Relaxed surfaces of BaRuO4 (I41/a)

Miller indices refer to the conventional cell with roughly a = 5.6 Å, c = 12.7 Å. A slab's termination, or an adsorbate's site, needn't be the most stable one. Unless it was free, the lattice is the bulk crystal's, which may come from another functional.

A (213) slab (20 Ba, 80 O and 20 Ru atoms), relaxed in r2SCAN with the first 48 atoms held:
120
Lattice="7.5572 0 0 -3.4475 24.5821 0 0 0 26.5294" pbc="T T F"
Ru 5.171 10.507 11.378
Ru -0.331 22.798 11.378
O 3.005 5.798 11.766
O -2.498 18.089 11.766
Ba 6.895 0.111 11.917
O 5.758 8.914 11.885
O -1.297 11.819 11.857
Ba 1.393 12.402 11.917
O 0.256 21.205 11.885
O 0.758 24.11 11.857
O 0.902 3.623 12.212
O 3.606 10.785 12.161
O 2.957 15.914 12.212
O -1.896 23.076 12.161
Ba 3.116 2.006 12.456
O 5.806 2.588 12.517
O 6.308 5.494 12.488
Ba 5.171 14.297 12.456
O 0.303 14.879 12.517
O 0.806 17.785 12.488
O 1.504 8.609 12.607
O 3.559 20.9 12.607
Ru 6.895 3.901 12.995
Ru 1.393 16.192 12.995
Ru 3.116 5.796 13.534
Ru -2.386 18.087 13.534
O 0.95 1.088 13.922
O 3.005 13.379 13.922
O 3.703 4.203 14.041
O 4.206 7.109 14.013
O -1.799 16.494 14.041
O -1.297 19.4 14.013
Ba -0.662 7.692 14.073
Ba 1.393 19.983 14.073
O 1.551 6.074 14.317
O 3.606 18.366 14.317
O 0.902 11.204 14.369
O 2.957 23.495 14.369
O 4.253 0.784 14.645
Ba 3.116 9.587 14.612
O -1.249 13.075 14.645
Ba -2.386 21.878 14.612
O 5.806 10.169 14.673
O 0.303 22.46 14.673
O 7.006 3.899 14.763
O 1.504 16.19 14.763
Ru -0.662 11.482 15.151
Ru 1.393 23.773 15.151
O 4.966 2.742 7.414
O -0.535 15.033 7.414
O 1.652 0.26 7.65
O 3.709 12.552 7.65
O 0.925 2.923 8.382
O 2.981 15.214 8.382
Ba 4.136 0.312 8.667
O 3.669 5.138 8.666
Ba -1.365 12.601 8.667
O -1.832 17.428 8.667
Ru 0.756 1.241 8.785
Ru 4.781 3.745 8.814
Ru 2.812 13.533 8.785
Ru -0.721 16.035 8.814
O 6.654 0.749 9.247
O 1.153 13.04 9.246
O 6.214 4.549 9.497
O 0.713 16.84 9.497
O 5.092 10.408 9.631
O -0.411 22.699 9.631
Ba 1.294 5.03 9.869
Ba 3.349 17.321 9.869
O 3.965 2.684 10.006
O 2.779 8.156 10.005
O -1.535 14.974 10.006
O -2.724 20.445 10.004
O 1.63 0.959 10.348
Ba 5.072 6.918 10.306
O 0.76 10.24 10.313
O 3.686 13.25 10.349
Ba -0.43 19.208 10.307
O 2.815 22.531 10.312
O 0.158 7.37 10.356
O 2.212 19.661 10.357
Ru 1.315 8.668 10.832
Ru 3.37 20.959 10.832
Ru 1.139 1.03 15.697
Ru 3.194 13.321 15.697
O 2.296 2.327 16.173
Ba 4.939 2.78 16.223
O 0.823 8.738 16.181
O 3.749 11.749 16.217
O 4.351 14.618 16.173
Ba -0.564 15.07 16.223
O 2.879 21.03 16.181
O -1.754 24.04 16.217
O 7.233 1.544 16.525
O 6.044 7.015 16.524
O 1.73 13.833 16.525
O 0.544 19.304 16.524
Ba 1.16 4.667 16.66
Ba 3.215 16.958 16.66
O -0.583 11.581 16.899
O 1.472 23.872 16.899
O 3.796 5.148 17.033
O -1.705 17.439 17.032
O 3.356 8.949 17.283
O -2.145 21.24 17.283
Ru 5.23 5.953 17.715
Ru 1.697 8.456 17.745
Ru -0.272 18.243 17.715
Ru 3.753 20.747 17.745
O 6.341 4.561 17.863
Ba 5.874 9.387 17.863
O 0.839 16.851 17.864
Ba 0.373 21.677 17.863
O 1.527 6.774 18.148
O 3.584 19.066 18.148
O 0.8 9.437 18.879
O 2.857 21.729 18.879
O 5.044 6.955 19.116
O -0.457 19.246 19.115

A (112) slab (8 Ba, 32 O and 8 Ru atoms), relaxed in r2SCAN with the first 20 atoms held:
48
Lattice="7.5572 0 0 0 7.8814 0 0 0 29.2902" pbc="T T F"
O 2.957 3.459 12.287
O 0.303 2.547 12.863
Ba 1.393 0 12.964
Ba 5.171 1.97 12.964
Ru 1.393 3.941 12.964
Ru 5.171 5.911 12.964
O 6.261 7.305 13.065
O 3.606 6.393 13.641
O 5.758 4.518 13.887
O 3.005 1.489 14.625
O 1.504 4.422 14.665
O 6.308 1.394 15.403
O 0.902 7.4 15.65
O 5.806 6.488 16.225
Ru 6.895 0 16.326
Ru 3.116 1.97 16.326
Ba 6.895 3.941 16.326
Ba 3.116 5.911 16.326
O 4.206 3.364 16.428
O 1.551 2.452 17.003
O 6.96 1.48 7.957
O 2.947 1.336 8.699
O 4.884 7.013 8.906
Ru 7.213 2.059 9.544
O 2.253 6.441 9.494
O 0.713 3.521 9.577
Ru 3.447 7.793 9.57
Ba 3.342 3.901 9.679
Ba 7.201 6.076 9.725
O 5.666 2.678 10.231
O 0.139 0.697 10.606
O 3.607 0.345 11.293
O 5.063 5.38 11.282
O 0.808 5.343 12.052
O 3.701 0.568 17.238
O 7.004 0.531 18.008
O 0.902 5.567 17.997
O 4.37 5.214 18.684
O 6.4 3.233 19.059
Ba 1.167 2.01 19.611
Ba 4.865 7.716 19.565
O 3.796 2.39 19.713
Ru 4.853 3.852 19.746
Ru 1.062 5.999 19.72
O 2.256 7.352 19.796
O 7.182 6.779 20.384
O 1.561 4.576 20.591
O 5.107 4.431 21.333

A (001) slab (8 Ba, 32 O and 8 Ru atoms), relaxed in r2SCAN:
48
Lattice="7.8814 0 0 0 7.8814 0 0 0 27.4372" pbc="T T F"
O 3.376 1.579 7.995
O 0.569 2.296 7.984
O 7.317 5.519 7.995
O 4.509 6.237 7.984
Ba 5.914 1.957 8.916
Ba 1.973 5.898 8.916
Ru 1.971 1.95 8.984
Ru 5.912 5.89 8.984
O 1.562 0.487 9.93
O 2.376 3.418 9.921
O 5.503 4.427 9.93
O 6.316 7.359 9.921
O 4.415 1.416 11.108
O 7.42 2.508 11.103
O 0.475 5.356 11.108
O 3.48 6.449 11.103
Ru 0 3.932 12.056
Ba 3.938 3.932 12.125
Ru 3.941 7.872 12.056
Ba 7.878 7.873 12.125
O 2.568 0.474 13.063
O 1.378 3.459 13.063
O 6.509 4.415 13.063
O 5.319 7.4 13.063
O 7.283 1.496 14.374
O 4.533 2.452 14.374
O 3.343 5.437 14.374
O 0.592 6.393 14.374
Ba 1.973 1.979 15.312
Ba 5.914 5.92 15.312
Ru 5.911 1.979 15.381
Ru 1.97 5.92 15.381
O 5.436 0.555 16.329
O 6.372 3.403 16.334
O 1.496 4.495 16.329
O 2.431 7.344 16.334
O 0.408 1.484 17.507
O 3.535 2.493 17.516
O 4.349 5.425 17.507
O 7.476 6.434 17.516
Ba 3.938 0.013 18.521
Ru 7.881 0.021 18.453
Ru 3.94 3.962 18.453
Ba 7.879 3.954 18.521
O 6.476 0.392 19.442
O 2.535 4.332 19.442
O 5.343 3.615 19.453
O 1.402 7.556 19.453

A (101) slab (12 Ba, 48 O and 12 Ru atoms), relaxed in r2SCAN:
72
Lattice="7.5572 0 0 -3.4475 10.3607 0 0 0 29.8685" pbc="T T F"
O 2.003 1.089 8.057
O 4.058 6.27 8.057
Ba 7.073 0.227 8.245
O 4.844 1.538 8.233
Ba 1.571 5.407 8.245
O -0.659 6.719 8.233
O -0.376 3.518 8.745
O 1.678 8.699 8.746
Ru 3.306 1.714 9.058
Ru -2.196 6.895 9.058
O 2.94 3.445 9.336
O -2.562 8.626 9.337
O 0.094 1.405 10.476
Ru -0.41 3.121 10.454
O 2.149 6.586 10.476
Ru 1.645 8.301 10.455
O 3.374 0.92 10.652
O 5.429 6.1 10.652
O 5.566 3.084 11.246
O 0.064 8.264 11.246
O 0.709 4.178 11.326
O 2.764 9.358 11.326
Ba 3.415 4.62 11.783
Ba -2.087 9.801 11.783
Ba 5.146 0.962 12.96
Ba -0.357 6.142 12.96
O 0.262 1.493 13.365
O 2.317 6.673 13.366
O 2.941 2.475 13.478
O 4.996 7.655 13.478
O 5.097 4.62 13.925
O -0.405 9.8 13.925
Ru 1.378 2.471 14.319
Ru 3.433 7.651 14.319
O 0.85 4.156 14.459
O 2.905 9.337 14.459
O 5.713 2.233 15.409
O 0.211 7.414 15.409
Ru 5.185 3.919 15.549
Ru -0.317 9.099 15.549
O 1.467 1.769 15.944
O 3.522 6.95 15.943
O 3.623 3.915 16.39
O -1.879 9.095 16.39
O -1.256 4.897 16.503
O 0.799 10.077 16.503
Ba 6.92 0.248 16.909
Ba 1.418 5.428 16.909
Ba 3.149 1.769 18.085
Ba 5.203 6.95 18.085
O 5.854 2.212 18.542
O 0.352 7.392 18.543
O 0.998 3.306 18.622
O 3.053 8.486 18.622
O 1.135 0.289 19.217
O 3.189 5.47 19.217
Ru -0.583 3.268 19.414
O -1.088 4.984 19.392
Ru 1.471 8.449 19.414
O 0.967 10.165 19.392
O 3.624 2.944 20.532
O -1.878 8.125 20.532
Ru 3.257 4.675 20.81
Ru -2.245 9.856 20.81
O -0.617 2.871 21.123
O 1.438 8.052 21.123
Ba 4.993 0.982 21.623
O 1.72 4.851 21.635
Ba -0.509 6.162 21.623
O 3.775 10.032 21.635
O 2.506 0.12 21.811
O 4.561 5.3 21.811
